Relaxed structures from a DFT study of CoCp(CO)2 adsorbed on bare Ni(111)

They can include metastable forms and reference structures, such as a clean host or a free molecule. Learned potentials proposed many of the starting structures, and made any amorphous part.

A slab (C7CoH5Ni64O2, net moment 48.7 μB), relaxed in r2SCAN+rVV10 with the first 32 atoms held:
79
Lattice="9.8011 0 0 -4.9006 8.488 0 0 0 27" pbc="T T F"
Ni 0 1.415 5
Ni 2.45 1.415 5
Ni 4.901 1.415 5
Ni 7.351 1.415 5
Ni -1.225 3.537 5
Ni 1.225 3.537 5
Ni 3.675 3.537 5
Ni 6.126 3.537 5
Ni -2.45 5.659 5
Ni 0 5.659 5
Ni 2.45 5.659 5
Ni 4.901 5.659 5
Ni -3.675 7.781 5
Ni -1.225 7.781 5
Ni 1.225 7.781 5
Ni 3.675 7.781 5
Ni 1.225 0.707 7.001
Ni 3.675 0.707 7.001
Ni 6.126 0.707 7.001
Ni 8.576 0.707 7.001
Ni 0 2.829 7.001
Ni 2.45 2.829 7.001
Ni 4.901 2.829 7.001
Ni 7.351 2.829 7.001
Ni -1.225 4.951 7.001
Ni 1.225 4.951 7.001
Ni 3.675 4.951 7.001
Ni 6.126 4.951 7.001
Ni -2.45 7.073 7.001
Ni 0 7.073 7.001
Ni 2.45 7.073 7.001
Ni 4.901 7.073 7.001
Ni 7.362 0.018 9
Ni -1.21 2.125 8.991
Ni 1.233 2.116 8.977
Ni 3.689 2.116 8.978
Ni 6.135 2.125 8.991
Ni -2.439 4.243 9.007
Ni 0.004 4.238 8.99
Ni 2.461 4.245 8.975
Ni 4.918 4.24 8.988
Ni -3.645 6.34 9.033
Ni -1.236 6.338 9.035
Ni 1.223 6.362 8.992
Ni 3.698 6.364 8.99
Ni -4.883 8.479 8.984
Ni -2.44 8.472 8.982
Ni 0.005 8.478 8.984
Ni 1.285 3.501 10.944
Ni 3.655 3.503 10.942
Ni 2.47 5.667 10.943
Ni 0.045 1.39 10.961
Ni 2.47 1.397 10.978
Ni 4.9 1.391 10.96
Ni 7.372 1.433 11.017
Ni -1.146 3.502 11.007
Ni 6.087 3.504 11.006
Ni 0.078 5.689 11.017
Ni 4.863 5.693 11.016
Ni -3.64 7.793 10.973
Ni -1.219 7.797 10.971
Ni 1.254 7.804 10.957
Ni 3.688 7.804 10.958
Ni -2.429 5.592 11.254
C 5.986 4.748 12.477
C -1.064 4.752 12.478
O -0.124 5.313 13.042
O 5.049 5.312 13.043
Co 7.363 3.642 13.07
H 7.528 0.74 13.414
C 7.452 1.693 13.922
H 5.247 2.017 14.066
H -0.215 2.297 14.187
C 6.248 2.351 14.297
C -1.261 2.498 14.363
C 6.594 3.546 14.997
C -1.795 3.637 15.041
H 5.897 4.276 15.376
H -1.219 4.445 15.463

A slab (C7CoH5Ni64O2, net moment 48.6 μB), relaxed in r2SCAN+rVV10 with the first 32 atoms held:
79
Lattice="9.8011 0 0 -4.9006 8.488 0 0 0 27" pbc="T T F"
Ni 0 1.415 5
Ni 2.45 1.415 5
Ni 4.901 1.415 5
Ni 7.351 1.415 5
Ni -1.225 3.537 5
Ni 1.225 3.537 5
Ni 3.675 3.537 5
Ni 6.126 3.537 5
Ni -2.45 5.659 5
Ni 0 5.659 5
Ni 2.45 5.659 5
Ni 4.901 5.659 5
Ni -3.675 7.781 5
Ni -1.225 7.781 5
Ni 1.225 7.781 5
Ni 3.675 7.781 5
Ni 1.225 0.707 7.001
Ni 3.675 0.707 7.001
Ni 6.126 0.707 7.001
Ni 8.576 0.707 7.001
Ni 0 2.829 7.001
Ni 2.45 2.829 7.001
Ni 4.901 2.829 7.001
Ni 7.351 2.829 7.001
Ni -1.225 4.951 7.001
Ni 1.225 4.951 7.001
Ni 3.675 4.951 7.001
Ni 6.126 4.951 7.001
Ni -2.45 7.073 7.001
Ni 0 7.073 7.001
Ni 2.45 7.073 7.001
Ni 4.901 7.073 7.001
Ni 0.019 0.023 9.034
Ni 2.457 -0.001 8.99
Ni -1.188 2.108 9.033
Ni 1.231 2.113 9.007
Ni 3.68 2.107 8.991
Ni 6.142 2.111 8.984
Ni -2.437 4.224 8.991
Ni 0.012 4.23 8.989
Ni 2.452 4.234 8.991
Ni 4.89 4.225 9
Ni -3.673 6.369 8.992
Ni -1.22 6.356 8.975
Ni 1.237 6.357 8.978
Ni 3.686 6.367 8.985
Ni 0.009 8.484 8.977
Ni 2.469 8.486 8.982
Ni -2.448 5.636 10.943
Ni 0.019 5.692 10.942
Ni -1.165 7.746 10.944
Ni 2.52 1.363 11.007
Ni 4.944 1.388 10.961
Ni 7.358 1.377 10.973
Ni 3.67 3.508 11.017
Ni 6.112 3.513 10.958
Ni -1.274 3.551 11.016
Ni 1.234 3.586 11.006
Ni 4.895 5.621 10.957
Ni 2.471 5.671 10.96
Ni -3.663 7.698 11.017
Ni 1.25 7.771 10.978
Ni 3.665 7.767 10.971
Ni 0.069 1.429 11.253
C 1.478 0.667 12.478
C 0.107 3.051 12.478
O -0.85 3.58 13.044
O -3.438 8.061 13.042
Co 1.755 2.412 13.07
H 4.352 3.717 13.413
C 3.488 3.308 13.921
H 2.108 5.057 14.065
H 4.03 1.157 14.186
C 2.318 4.023 14.297
C 3.333 1.963 14.362
C 2.081 1.857 15.04
C 1.455 3.126 14.997
H 0.474 3.367 15.376
H 1.668 0.955 15.462

A slab (C7CoH5Ni64O2, net moment 48.4 μB), relaxed in r2SCAN+rVV10 with the first 32 atoms held:
79
Lattice="9.8011 0 0 -4.9006 8.488 0 0 0 27" pbc="T T F"
Ni 0 1.415 5
Ni 2.45 1.415 5
Ni 4.901 1.415 5
Ni 7.351 1.415 5
Ni -1.225 3.537 5
Ni 1.225 3.537 5
Ni 3.675 3.537 5
Ni 6.126 3.537 5
Ni -2.45 5.659 5
Ni 0 5.659 5
Ni 2.45 5.659 5
Ni 4.901 5.659 5
Ni -3.675 7.781 5
Ni -1.225 7.781 5
Ni 1.225 7.781 5
Ni 3.675 7.781 5
Ni 1.225 0.707 7.001
Ni 3.675 0.707 7.001
Ni 6.126 0.707 7.001
Ni 8.576 0.707 7.001
Ni 0 2.829 7.001
Ni 2.45 2.829 7.001
Ni 4.901 2.829 7.001
Ni 7.351 2.829 7.001
Ni -1.225 4.951 7.001
Ni 1.225 4.951 7.001
Ni 3.675 4.951 7.001
Ni 6.126 4.951 7.001
Ni -2.45 7.073 7.001
Ni 0 7.073 7.001
Ni 2.45 7.073 7.001
Ni 4.901 7.073 7.001
Ni -1.206 2.11 8.973
Ni 1.248 2.123 8.99
Ni 3.689 2.122 8.984
Ni 6.138 2.113 8.978
Ni -2.437 4.238 8.978
Ni 0.018 4.244 8.987
Ni 4.903 4.242 8.982
Ni 2.457 4.265 9.032
Ni 3.661 6.349 9.033
Ni -3.669 6.354 8.985
Ni -1.208 6.353 8.993
Ni 1.24 6.357 9.006
Ni -2.417 8.468 9
Ni 0.02 8.48 8.992
Ni 2.459 8.472 8.987
Ni 4.911 8.466 8.991
Ni 0.037 1.393 10.938
Ni 7.37 1.449 10.94
Ni -1.246 3.502 10.94
Ni 2.498 1.377 10.957
Ni 4.92 1.43 10.96
Ni 1.256 3.45 11.012
Ni 3.725 3.526 10.973
Ni 6.14 3.528 10.978
Ni -2.453 5.635 10.962
Ni -0.03 5.605 11.007
Ni 4.934 5.621 10.974
Ni -3.618 7.758 10.96
Ni -1.177 7.754 11.019
Ni 1.256 7.831 11.006
Ni 3.765 7.797 11.015
Ni 2.423 5.674 11.245
C 0.997 4.902 12.472
C 2.376 7.29 12.472
O 1.026 3.804 13.031
O 3.336 7.815 13.038
Co 0.735 6.645 13.073
H -1.676 8.256 13.428
C -0.895 7.704 13.934
H -1.737 5.641 14.069
H 5.611 0.746 14.204
C -0.94 6.331 14.303
C 0.352 8.229 14.376
C 0.268 6.018 14.996
C 1.064 7.188 15.045
H 0.544 5.043 15.368
H 2.054 7.27 15.464

A slab (C7CoH5Ni64O2, net moment 38.1 μB), relaxed in rev-vdW-DF2 with the first 32 atoms held:
79
Lattice="9.8913 0 0 -4.9457 8.5661 0 0 0 27.2484" pbc="T T F"
Ni 0 1.428 5.046
Ni 2.472 1.428 5.046
Ni 4.946 1.428 5.046
Ni 7.419 1.428 5.046
Ni -1.236 3.57 5.046
Ni 1.236 3.57 5.046
Ni 3.709 3.57 5.046
Ni 6.182 3.57 5.046
Ni -2.473 5.711 5.046
Ni 0 5.711 5.046
Ni 2.473 5.711 5.046
Ni 4.946 5.711 5.046
Ni -3.709 7.853 5.046
Ni -1.236 7.853 5.046
Ni 1.236 7.853 5.046
Ni 3.709 7.853 5.046
Ni 1.236 0.714 7.065
Ni 3.709 0.714 7.065
Ni 6.182 0.714 7.065
Ni 8.655 0.714 7.065
Ni 0 2.855 7.065
Ni 2.472 2.855 7.065
Ni 4.946 2.855 7.065
Ni 7.419 2.855 7.065
Ni -1.236 4.997 7.065
Ni 1.236 4.997 7.065
Ni 3.709 4.997 7.065
Ni 6.182 4.997 7.065
Ni -2.473 7.138 7.065
Ni 0 7.138 7.065
Ni 2.473 7.138 7.065
Ni 4.946 7.138 7.065
Ni -1.22 2.132 9.057
Ni 1.253 2.149 9.077
Ni 3.714 2.146 9.066
Ni 6.188 2.138 9.064
Ni -2.467 4.281 9.064
Ni 0.012 4.283 9.076
Ni 2.472 4.305 9.121
Ni 4.945 4.284 9.067
Ni -1.226 6.416 9.081
Ni 1.241 6.421 9.103
Ni 3.689 6.414 9.122
Ni 6.181 6.418 9.068
Ni 4.947 8.547 9.078
Ni -2.449 8.552 9.079
Ni 0.013 8.561 9.079
Ni 2.479 8.555 9.076
Ni 0.024 1.413 11.037
Ni 7.425 1.47 11.037
Ni -1.271 3.541 11.037
Ni 2.51 1.397 11.054
Ni 4.951 1.448 11.058
Ni 1.26 3.49 11.122
Ni 3.742 3.57 11.067
Ni 6.182 3.569 11.073
Ni -2.488 5.697 11.06
Ni -0.05 5.657 11.119
Ni 4.961 5.682 11.068
Ni -3.664 7.836 11.057
Ni -1.201 7.834 11.113
Ni 1.258 7.92 11.118
Ni 3.788 7.871 11.125
Ni 2.429 5.735 11.38
C 0.999 4.947 12.584
C 2.394 7.365 12.585
O 1.029 3.852 13.161
Co 0.734 6.71 13.178
O 3.351 7.887 13.17
H -1.664 8.373 13.538
C -0.89 7.797 14.045
H -1.779 5.74 14.161
H 5.695 0.737 14.337
C -0.963 6.417 14.403
C 0.371 8.296 14.498
C 0.24 6.074 15.102
C 1.061 7.232 15.165
H 0.495 5.085 15.474
H 2.056 7.294 15.599

A slab (C7CoH5Ni64O2, net moment 38.6 μB), relaxed in vdW-DF2 with the first 32 atoms held:
79
Lattice="10.2343 0 0 -5.1172 8.8632 0 0 0 28.1934" pbc="T T F"
Ni 0 1.478 5.221
Ni 2.558 1.478 5.221
Ni 5.118 1.478 5.221
Ni 7.676 1.478 5.221
Ni -1.279 3.693 5.221
Ni 1.279 3.693 5.221
Ni 3.837 3.693 5.221
Ni 6.397 3.693 5.221
Ni -2.558 5.909 5.221
Ni 0 5.909 5.221
Ni 2.558 5.909 5.221
Ni 5.118 5.909 5.221
Ni -3.837 8.125 5.221
Ni -1.279 8.125 5.221
Ni 1.279 8.125 5.221
Ni 3.837 8.125 5.221
Ni 1.279 0.738 7.31
Ni 3.837 0.738 7.31
Ni 6.397 0.738 7.31
Ni 8.955 0.738 7.31
Ni 0 2.954 7.31
Ni 2.558 2.954 7.31
Ni 5.118 2.954 7.31
Ni 7.676 2.954 7.31
Ni -1.279 5.17 7.31
Ni 1.279 5.17 7.31
Ni 3.837 5.17 7.31
Ni 6.397 5.17 7.31
Ni -2.558 7.386 7.31
Ni 0 7.386 7.31
Ni 2.558 7.386 7.31
Ni 5.118 7.386 7.31
Ni -1.276 2.213 9.382
Ni 1.281 2.217 9.377
Ni 3.847 2.208 9.38
Ni 6.4 2.208 9.384
Ni -2.551 4.431 9.383
Ni 2.557 4.433 9.377
Ni 5.121 4.429 9.383
Ni 0.005 4.466 9.428
Ni -3.827 6.643 9.378
Ni -1.257 6.643 9.417
Ni 3.835 6.647 9.377
Ni 1.265 6.655 9.445
Ni 0.014 8.845 9.418
Ni 2.532 8.841 9.427
Ni -2.536 8.851 9.385
Ni 5.116 8.861 9.377
Ni 0.009 1.473 11.445
Ni 2.559 1.479 11.425
Ni 5.119 1.495 11.446
Ni 7.69 1.502 11.443
Ni -1.294 3.668 11.442
Ni 1.3 3.663 11.435
Ni 3.85 3.688 11.448
Ni -2.576 5.896 11.443
Ni 2.596 5.883 11.422
Ni 5.127 5.9 11.448
Ni -3.837 8.123 11.424
Ni 3.879 8.122 11.433
Ni 6.393 3.693 11.456
Ni -1.294 8.132 11.479
Ni -0.013 5.861 11.712
Ni 1.321 8.156 11.707
C 0.219 5.629 13.588
C 1.686 8.002 13.572
Co -0.151 7.502 13.792
H -3.141 8.066 14.072
H 3.635 1.322 14.278
O 0.459 4.715 14.302
O 2.633 8.166 14.264
C -2.201 8.091 14.6
C 3.787 0.349 14.716
C -1.625 7.008 15.332
H -2.043 6.018 15.425
C -0.222 8.824 15.538
H 5.73 0.589 15.805
C -0.403 7.464 15.929
H 0.261 6.882 16.547
